Relaxed surfaces of Hf3C12Zr6Al6Bi2Na (R-3m)

Miller indices refer to the conventional cell with roughly a = 3.4 Å, c = 128.4 Å. A slab's termination, or an adsorbate's site, needn't be the most stable one. Unless it was free, the lattice is the bulk crystal's, which may come from another functional.

A (0001) slab (12 Al, 4 Bi, 24 C, 6 Hf, 2 Na and 12 Zr atoms), relaxed in r2SCAN:
60
Lattice="3.3535 0 0 0 5.8085 0 0 0 57.8925" pbc="T T F"
Na 0 5.797 7.413
Bi 0 1.954 10.062
Bi 1.677 4.829 10.079
Zr 0 0.005 12.639
Zr 1.677 2.904 12.642
C 0 1.939 13.85
C 1.677 4.844 13.847
Hf 1.677 0.971 15.217
Hf 0 3.876 15.216
C 0 0.003 16.548
C 1.677 2.907 16.547
Zr 0 1.939 17.806
Zr 1.677 4.843 17.806
C 1.677 0.97 19.381
C 0 3.874 19.383
Al 0 0.003 20.066
Al 1.677 2.906 20.066
C 0 0.002 22.074
Al 1.677 0.97 22.068
C 1.677 2.906 22.073
Al 0 3.874 22.063
Al 0 0 24.079
Al 1.677 2.906 24.078
C 1.677 0.969 24.77
C 0 3.874 24.771
Zr 0 1.935 26.339
Zr 1.677 4.839 26.339
C 0 0 27.602
C 1.677 2.904 27.602
Hf 1.677 0.968 28.946
Hf 0 3.872 28.946
C 0 1.936 30.291
C 1.677 4.841 30.291
Zr 0 0.001 31.554
Zr 1.677 2.906 31.553
C 1.677 0.967 33.123
C 0 3.871 33.121
Al 0 1.936 33.814
Al 1.677 4.839 33.814
Al 1.677 0.966 35.825
C 0 1.934 35.819
Al 0 3.871 35.829
C 1.677 4.839 35.819
Al 0 1.934 37.826
Al 1.677 4.839 37.826
C 1.677 0.966 38.511
C 0 3.87 38.509
Zr 1.677 2.901 40.086
Zr 0 5.805 40.086
C 0 1.933 41.345
C 1.677 4.837 41.345
Hf 1.677 0.966 42.676
Hf 0 3.869 42.677
C 1.677 2.901 44.045
C 0 5.806 44.043
Zr 0 1.931 45.253
Zr 1.677 4.84 45.251
Bi 1.677 2.915 47.814
Bi 0 5.79 47.831
Na 0 1.948 50.479

A (01-12) slab (24 Al, 8 Bi, 48 C, 12 Hf, 4 Na and 24 Zr atoms), relaxed in r2SCAN with the first 72 atoms held:
120
Lattice="3.3535 0 0 0 42.9362 0 0 0 31.0017" pbc="T T F"
Hf 0 13.45 11.768
C 1.677 41.287 12.055
Zr 1.677 2.297 12.234
Bi 0 23.755 12.233
C 0 27.505 12.402
Zr 1.677 10.819 12.618
Zr 0 31.462 12.581
C 1.677 14.776 12.797
Bi 1.677 18.526 12.966
Zr 0 39.984 12.966
C 0 0.994 13.144
Al 0 4.512 13.303
C 0 6.514 13.393
Hf 1.677 28.831 13.431
Al 0 8.518 13.483
C 0 12.035 13.642
C 1.677 32.99 13.619
Al 1.677 35.678 13.74
Zr 0 15.928 13.818
C 1.677 38.369 13.862
Na 0 21.075 14.05
Hf 1.677 42.543 14.05
C 1.677 3.781 14.239
Zr 0 26.223 14.283
Al 1.677 6.472 14.36
C 1.677 9.16 14.481
C 0 30.115 14.458
Al 0 33.632 14.617
Hf 1.677 13.319 14.669
C 0 35.636 14.707
Al 0 37.639 14.798
C 0 41.156 14.957
Zr 0 2.166 15.135
Bi 1.677 23.624 15.134
C 1.677 27.374 15.304
Zr 0 10.688 15.519
Zr 1.677 31.331 15.482
C 0 14.645 15.698
Bi 0 18.395 15.867
Zr 1.677 39.853 15.867
C 1.677 0.863 16.045
Al 1.677 4.381 16.204
C 1.677 6.384 16.294
Hf 0 28.701 16.333
Al 1.677 8.387 16.385
C 1.677 11.904 16.543
C 0 32.859 16.52
Al 0 35.548 16.642
Zr 1.677 15.797 16.719
C 0 38.238 16.763
Na 1.677 20.944 16.951
Hf 0 42.412 16.951
C 0 3.65 17.14
Zr 1.677 26.092 17.184
Al 0 6.341 17.261
C 0 9.029 17.383
C 1.677 29.984 17.36
Al 1.677 33.501 17.518
Hf 0 13.188 17.57
C 1.677 35.505 17.609
Al 1.677 37.508 17.699
C 1.677 41.025 17.858
Zr 1.677 2.035 18.036
Bi 0 23.493 18.036
C 0 27.243 18.205
Zr 1.677 10.557 18.421
Zr 0 31.2 18.384
C 1.677 14.514 18.599
Bi 1.677 18.264 18.769
Zr 0 39.722 18.768
C 0 0.732 18.946
Hf 1.677 28.57 19.234
C 0 6.764 7.594
Al 0 4.824 7.715
Al 0 8.686 7.879
C 1.677 3.993 8.428
Al 1.677 6.735 8.522
C 1.677 9.441 8.671
Zr 0 26.599 8.686
Bi 1.677 24.039 8.761
Zr 0 2.428 9.476
C 1.677 27.76 9.504
Zr 0 10.91 9.839
C 1.677 1.113 10.259
Al 1.677 4.649 10.378
C 1.677 6.64 10.504
Al 1.677 8.631 10.571
C 1.677 12.199 10.711
Na 1.677 21.397 10.679
Hf 0 28.929 10.704
C 0 3.886 11.293
Hf 0 42.7 11.29
Zr 1.677 26.27 11.364
Al 0 6.577 11.459
C 0 9.335 11.539
C 1.677 30.259 11.572
C 0 11.761 19.43
C 1.677 32.685 19.463
Al 1.677 35.442 19.543
Zr 0 15.75 19.637
C 1.677 38.134 19.708
Hf 1.677 42.256 19.711
Hf 1.677 13.09 20.298
Na 0 20.623 20.323
C 0 29.821 20.291
Al 0 33.388 20.431
C 0 35.38 20.497
Al 0 37.371 20.624
C 0 40.906 20.743
Zr 1.677 31.11 21.162
C 0 14.259 21.498
Zr 1.677 39.592 21.526
Bi 0 17.98 22.241
Zr 1.677 15.42 22.315
C 0 32.579 22.331
Al 0 35.284 22.48
C 0 38.027 22.574
Al 1.677 33.333 23.122
Al 1.677 37.195 23.287
C 1.677 35.255 23.407

A (01-15) slab (24 Al, 8 Bi, 48 C, 12 Hf, 4 Na and 24 Zr atoms), relaxed in r2SCAN with the first 73 atoms held:
120
Lattice="3.3535 0 0 1.6768 43.1647 0 0 0 31.1599" pbc="T T F"
Zr 1.677 30.579 11.926
Al 3.354 5.526 12.022
C 3.354 40.417 12.062
C 3.354 8.2 12.323
Zr 1.677 1.178 12.505
Hf 3.354 27.897 12.598
Na 1.677 20.117 12.694
Hf 3.354 12.337 12.79
Zr 1.677 39.056 12.883
C 3.354 32.034 13.065
Zr 1.677 25.237 13.272
C 1.677 42.981 13.326
Al 3.354 34.708 13.366
Zr 1.677 9.655 13.462
Al 3.354 3.315 13.721
C 1.677 29.109 13.709
C 3.354 37.385 13.668
C 3.354 5.308 13.945
C 1.677 13.591 13.906
Bi 3.354 22.587 13.947
Al 1.677 32.607 14.104
Hf 3.354 41.536 14.137
Al 3.354 7.301 14.17
Bi 1.677 17.321 14.327
C 1.677 34.6 14.328
C 3.354 26.317 14.368
C 1.677 2.523 14.606
C 3.354 10.799 14.565
Al 1.677 36.593 14.553
Zr 3.354 30.253 14.812
Al 1.677 5.2 14.908
C 1.677 40.092 14.948
Zr 3.354 14.671 15.002
C 1.677 7.874 15.209
Zr 3.354 0.852 15.391
Hf 1.677 27.572 15.484
Na 3.354 19.791 15.58
Hf 1.677 12.011 15.676
Zr 3.354 38.73 15.769
C 1.677 31.708 15.951
Zr 3.354 24.911 16.158
C 3.354 42.655 16.212
Zr 3.354 9.329 16.348
Al 1.677 34.382 16.252
Al 1.677 2.99 16.607
C 3.354 28.783 16.595
C 1.677 37.059 16.554
C 1.677 4.982 16.831
C 3.354 13.265 16.792
Bi 1.677 22.261 16.833
Al 3.354 32.282 16.989
Hf 1.677 41.211 17.023
Al 1.677 6.975 17.056
Bi 3.354 16.995 17.213
C 3.354 34.275 17.214
C 1.677 25.992 17.254
Al 3.354 36.267 17.439
C 3.354 2.198 17.491
C 1.677 10.473 17.451
Zr 1.677 29.928 17.698
Al 3.354 4.874 17.793
C 3.354 39.766 17.834
Zr 1.677 14.345 17.888
C 3.354 7.549 18.095
Zr 1.677 0.526 18.277
Hf 3.354 27.246 18.37
Na 1.677 19.465 18.466
Hf 3.354 11.685 18.562
Zr 1.677 38.405 18.655
C 3.354 31.382 18.836
Al 3.354 34.057 19.138
C 1.677 42.33 19.098
Zr 1.677 9.003 19.234
Bi 3.354 23.604 7.42
Zr 1.677 26.122 7.665
Al 3.354 4 8.166
C 3.354 5.945 8.18
Al 3.354 7.84 8.604
C 3.354 27.184 8.596
C 1.677 3.128 8.825
Na 3.354 20.911 9.016
Al 1.677 5.843 9.103
C 1.677 8.542 9.447
Zr 3.354 1.493 9.763
Hf 1.677 28.217 9.894
Zr 3.354 25.534 10.332
C 1.677 0.128 10.456
Zr 3.354 9.918 10.709
Al 1.677 3.647 10.82
C 3.354 29.468 10.846
Bi 1.677 22.986 10.921
C 1.677 5.622 11.072
Al 1.677 7.601 11.284
Hf 1.677 41.877 11.394
C 1.677 26.667 11.499
C 3.354 2.814 11.674
C 1.677 11.152 11.654
C 1.677 28.43 19.506
C 3.354 36.769 19.486
C 1.677 12.923 19.647
Hf 3.354 40.87 19.766
Al 1.677 31.982 19.875
C 1.677 33.961 20.087
C 3.354 10.123 20.314
Bi 1.677 16.681 20.329
Al 1.677 35.936 20.34
Zr 3.354 29.665 20.452
C 1.677 39.454 20.703
Zr 3.354 14.069 20.792
Hf 1.677 11.386 21.262
Zr 3.354 38.089 21.398
C 1.677 31.043 21.713
Al 1.677 33.734 22.056
C 1.677 36.457 22.334
C 3.354 12.444 22.538
Al 3.354 31.742 22.558
C 3.354 33.637 22.98
Al 3.354 35.582 22.992
Zr 1.677 13.518 23.471
Bi 3.354 16.098 23.513

A (0001) slab (6 Al, 2 Bi, 12 C, 3 Hf, 1 Na and 6 Zr atoms), relaxed in r2SCAN with the first 25 atoms held:
30
Lattice="3.3535 0 0 -1.6768 2.9042 0 0 0 55.2972" pbc="T T F"
Zr 0 0 12.653
C 0 1.936 13.849
Hf 1.677 0.968 15.22
C 0 0 16.549
Zr 0 1.936 17.81
C 1.677 0.968 19.383
Al 0 0 20.07
C 0 0 22.076
Al 1.677 0.968 22.074
Al 0 0 24.08
C 1.677 0.968 24.768
Zr 0 1.936 26.341
C 0 0 27.602
Hf 1.677 0.968 28.946
C 0 1.936 30.291
Zr 0 0 31.552
C 1.677 0.968 33.124
Al 0 1.936 33.812
Al 1.677 0.968 35.818
C 0 1.936 35.817
Al 0 1.936 37.823
C 1.677 0.968 38.509
Zr 0 0 40.082
C 0 1.936 41.343
Hf 1.677 0.968 42.672
Na 0 0 7.194
Bi 0 1.936 10.045
C 0 0 44.04
Zr 0 1.936 45.254
Bi 0 0 47.841

A (01-18) slab (24 Al, 8 Bi, 48 C, 12 Hf, 4 Na and 24 Zr atoms), relaxed in r2SCAN with the first 64 atoms held:
120
Lattice="3.3535 0 0 0 43.5861 0 0 0 29.4662" pbc="T T F"
Zr 1.677 0.328 11.862
Bi 0 16.831 11.89
Bi 1.677 22.111 11.86
Zr 0 38.614 11.888
C 0 7.347 12.145
C 0 28.634 12.054
Al 1.677 34.243 12.083
Zr 1.677 14.142 12.389
C 1.677 25.805 12.527
C 1.677 36.894 12.562
C 0 42.501 12.59
Al 0 32.099 12.68
Hf 0 11.443 12.885
C 0 34.072 13.036
Al 0 2.38 13.216
Zr 1.677 29.703 13.231
Na 1.677 19.213 13.304
Hf 1.677 41.006 13.304
Zr 1.677 8.723 13.377
Al 0 36.045 13.392
C 0 4.353 13.572
Hf 0 26.982 13.723
Al 0 6.327 13.929
C 1.677 1.532 14.046
C 0 39.511 14.018
C 1.677 12.621 14.081
Zr 1.677 24.283 14.22
Al 1.677 4.182 14.525
C 0 31.079 14.463
C 0 9.792 14.554
Bi 1.677 16.315 14.748
Bi 0 21.595 14.718
Zr 1.677 38.098 14.746
Zr 0 43.398 14.72
C 1.677 28.118 14.912
Al 0 33.727 14.941
C 1.677 6.831 15.003
Zr 0 13.626 15.247
C 0 25.289 15.385
C 0 36.378 15.42
C 1.677 41.985 15.448
Al 1.677 31.582 15.538
Hf 1.677 10.927 15.743
C 1.677 33.556 15.894
Al 1.677 1.864 16.074
Zr 0 29.187 16.089
Zr 0 8.207 16.235
Na 0 18.697 16.162
Hf 0 40.49 16.162
Al 1.677 35.529 16.25
C 1.677 3.837 16.43
Hf 1.677 26.466 16.581
Al 1.677 5.811 16.787
C 0 1.015 16.905
C 0 12.105 16.939
C 1.677 38.995 16.876
Zr 0 23.767 17.078
C 1.677 30.563 17.321
Al 0 3.666 17.383
C 1.677 9.276 17.412
Bi 0 15.799 17.606
Bi 1.677 21.079 17.576
Zr 0 37.582 17.604
Zr 1.677 42.882 17.578
Al 0 3.462 7.743
C 0 5.375 7.859
Zr 1.677 9.699 7.903
Al 0 7.343 7.966
C 1.677 2.489 8.335
Bi 0 22.853 8.47
Zr 1.677 25.405 8.722
Al 1.677 5.324 8.783
C 0 10.79 8.906
Zr 0 0.86 9.14
C 1.677 7.919 9.271
C 0 26.439 9.687
C 1.677 43.018 9.765
Na 0 19.962 10.008
Hf 1.677 11.894 10.194
Al 1.677 2.942 10.352
Zr 0 9.167 10.567
Hf 0 41.528 10.583
C 1.677 4.896 10.722
Hf 1.677 27.462 11.031
C 0 1.993 11.137
Al 1.677 6.858 11.052
C 1.677 40.045 11.148
C 0 13.09 11.261
Zr 0 24.727 11.328
Al 0 4.81 11.69
C 1.677 10.312 11.719
C 1.677 32.076 11.798
C 0 5.833 17.669
C 0 27.598 17.747
Al 1.677 33.1 17.777
Zr 1.677 13.182 18.138
C 1.677 24.82 18.205
C 1.677 35.917 18.329
C 0 41.451 18.318
Hf 0 10.448 18.436
Al 0 31.051 18.415
C 0 33.013 18.744
Zr 1.677 28.742 18.899
Hf 1.677 39.968 18.884
Al 0 34.968 19.114
Hf 0 26.015 19.272
Na 1.677 17.947 19.458
C 0 38.478 19.701
C 1.677 11.471 19.779
C 0 29.991 20.195
Zr 1.677 37.049 20.326
C 1.677 27.12 20.56
Zr 0 12.504 20.744
Al 0 32.586 20.683
Bi 1.677 15.057 20.996
C 0 35.42 21.131
Al 1.677 30.567 21.5
Zr 0 28.211 21.563
C 1.677 32.534 21.607
Al 1.677 34.448 21.723

A (0 1 -1 11) slab (24 Al, 8 Bi, 48 C, 12 Hf, 4 Na and 24 Zr atoms), relaxed in r2SCAN with the first 58 atoms held:
120
Lattice="3.3535 0 0 1.6768 44.1946 0 0 0 29.0282" pbc="T T F"
Al 1.677 3.17 11.742
C 1.677 11.62 11.844
C 1.677 35.941 11.898
C 3.354 8.766 12.133
Zr 1.677 28.721 12.1
C 3.354 33.094 12.188
C 3.354 41.534 12.289
C 1.677 5.782 12.39
Hf 3.354 25.975 12.416
Bi 1.677 15.263 12.749
Zr 1.677 23.249 12.737
Al 3.354 35.04 12.671
Hf 1.677 39.996 12.904
Al 1.677 0.757 13.137
Zr 3.354 12.548 13.072
Bi 3.354 20.534 13.06
Hf 1.677 9.822 13.393
C 3.354 30.015 13.419
C 3.354 38.458 13.52
C 1.677 2.703 13.62
Zr 3.354 7.076 13.709
C 1.677 27.031 13.675
C 1.677 44.051 13.911
C 3.354 24.177 13.964
Al 1.677 4.65 14.104
Al 3.354 32.627 14.067
Zr 1.677 37.001 14.156
Na 3.354 17.549 14.314
Al 1.677 30.448 14.524
Zr 3.354 42.291 14.472
Al 3.354 2.471 14.56
C 3.354 10.92 14.663
C 3.354 35.241 14.716
Zr 3.354 28.022 14.919
C 1.677 8.066 14.952
C 1.677 32.395 15.007
C 1.677 40.834 15.107
C 3.354 5.082 15.209
Hf 1.677 25.275 15.234
Al 1.677 34.34 15.49
Bi 3.354 14.563 15.568
Zr 3.354 22.55 15.555
Hf 3.354 39.296 15.723
Zr 1.677 11.848 15.891
Bi 1.677 19.834 15.879
Al 3.354 0.057 15.956
Hf 3.354 9.123 16.212
C 1.677 29.315 16.238
C 1.677 37.758 16.339
C 3.354 2.003 16.439
Zr 1.677 6.376 16.527
C 3.354 26.331 16.494
C 3.354 43.351 16.73
C 1.677 23.477 16.783
Al 3.354 3.95 16.922
Al 1.677 31.927 16.886
Zr 3.354 36.301 16.974
Na 1.677 16.849 17.132
Al 1.677 2.16 7.746
C 1.677 4.067 7.985
Al 1.677 6.026 8.221
C 3.354 1.151 8.272
Zr 3.354 8.38 8.31
Al 3.354 3.959 8.902
Zr 3.354 43.662 9.001
C 1.677 9.417 9.377
C 1.677 42.219 9.535
C 3.354 6.52 9.561
Bi 1.677 21.346 9.789
Hf 1.677 26.616 9.82
Zr 3.354 23.895 10.028
Hf 3.354 40.658 10.244
Al 3.354 1.478 10.299
Hf 3.354 10.455 10.722
C 1.677 39.168 10.73
C 3.354 3.402 10.804
C 3.354 27.617 10.826
Zr 1.677 7.684 10.933
C 1.677 30.841 10.894
C 1.677 0.519 11.057
Na 1.677 18.373 11.105
C 1.677 24.902 11.152
Al 3.354 5.332 11.283
Al 1.677 32.812 11.303
Zr 3.354 37.606 11.41
Al 3.354 31.012 11.691
Zr 1.677 42.998 11.727
Zr 1.677 41.683 17.216
Al 3.354 29.763 17.345
Al 1.677 2.191 17.359
C 1.677 10.232 17.456
C 1.677 34.595 17.594
C 1.677 4.171 17.731
C 3.354 7.449 17.734
Zr 1.677 27.375 17.705
C 3.354 31.707 17.824
C 3.354 40.134 17.901
Hf 3.354 24.543 18.073
Al 3.354 33.622 18.347
Hf 1.677 38.647 18.392
Bi 1.677 13.811 18.52
Zr 1.677 21.787 18.521
Zr 3.354 11.216 18.748
Hf 1.677 8.487 18.853
Bi 3.354 18.922 19.015
C 3.354 28.627 19.086
C 3.354 37.091 19.118
C 3.354 22.743 19.253
C 1.677 25.797 19.313
Al 3.354 31.119 19.718
Zr 1.677 35.636 19.665
C 3.354 9.406 20.275
Na 3.354 15.942 20.439
Zr 3.354 26.761 20.359
Al 1.677 29.103 20.382
C 3.354 33.977 20.376
C 1.677 31.052 20.643
Al 1.677 32.949 20.888
Zr 1.677 10.362 21.309
Bi 3.354 12.888 21.767
